Relaxed point defects in Ba2AgP (R-3m)

Each is one defect in a periodic cell, named by the atoms that it adds and removes. Nearby atoms may have rearranged, and its site needn't be the most stable one. Unless it was free, the lattice is the bulk crystal's, which may come from another functional.

One Ag vacancy (Ag15Ba32P16, net moment 1 μB), relaxed in r2SCAN:
63
Lattice="9.4267 -5.4425 -8.0545 0 10.885 -8.0545 18.8534 10.885 -8.0545" pbc="T T T"
Ba 18.853 8.149 -17.775
Ba 14.142 8.165 -17.794
Ba 23.565 8.165 -17.794
Ba 16.484 12.253 -17.775
Ba 21.223 12.253 -17.775
Ba 18.853 16.325 -17.794
P 16.503 9.528 -16.114
P 21.204 9.528 -16.114
P 18.853 13.599 -16.114
Ba 11.783 6.803 -14.43
Ba 16.493 6.803 -14.426
Ba 21.214 6.803 -14.426
Ba 25.923 6.803 -14.43
Ba 14.138 10.882 -14.426
Ba 18.853 10.885 -14.423
Ba 23.569 10.882 -14.426
Ba 16.498 14.97 -14.426
Ba 21.209 14.97 -14.426
Ba 18.853 19.049 -14.43
Ag 7.071 4.082 -12.082
Ag 11.783 4.082 -12.082
Ag 16.507 4.065 -12.082
Ag 21.2 4.065 -12.082
Ag 9.427 8.163 -12.082
Ag 14.14 8.164 -12.082
Ag 18.853 8.165 -12.082
Ag 16.498 12.245 -12.082
Ag 11.773 12.263 -12.082
Ag 14.12 16.328 -12.082
Ba 9.427 -2.721 -9.733
Ba 7.072 1.357 -9.737
Ba 11.782 1.357 -9.737
Ba 4.711 5.446 -9.737
Ba 9.427 5.443 -9.741
Ba 14.142 5.446 -9.737
Ba 2.357 9.524 -9.733
Ba 7.066 9.525 -9.737
Ba 11.787 9.525 -9.737
Ba 16.497 9.524 -9.733
P 7.069 -1.359 -8.055
P 11.785 -1.359 -8.055
P 4.713 2.721 -8.055
P 14.14 2.721 -8.055
P 2.358 6.801 -8.055
P 16.496 6.801 -8.055
P 4.716 10.885 -8.055
P 9.427 10.885 -8.055
P 14.138 10.885 -8.055
P 9.427 2.728 -8.049
P 7.076 6.8 -8.049
P 11.777 6.8 -8.049
Ba 9.427 0.002 -6.369
Ba 7.057 4.075 -6.388
Ba 11.796 4.075 -6.388
Ba 4.715 8.163 -6.369
Ba 9.427 8.178 -6.388
Ba 14.138 8.163 -6.369
Ag 4.713 -2.721 -4.027
Ag 2.356 1.36 -4.027
Ag 7.08 1.378 -4.027
Ag 0 5.443 -4.027
Ag 4.733 5.443 -4.027
P 0 0 0
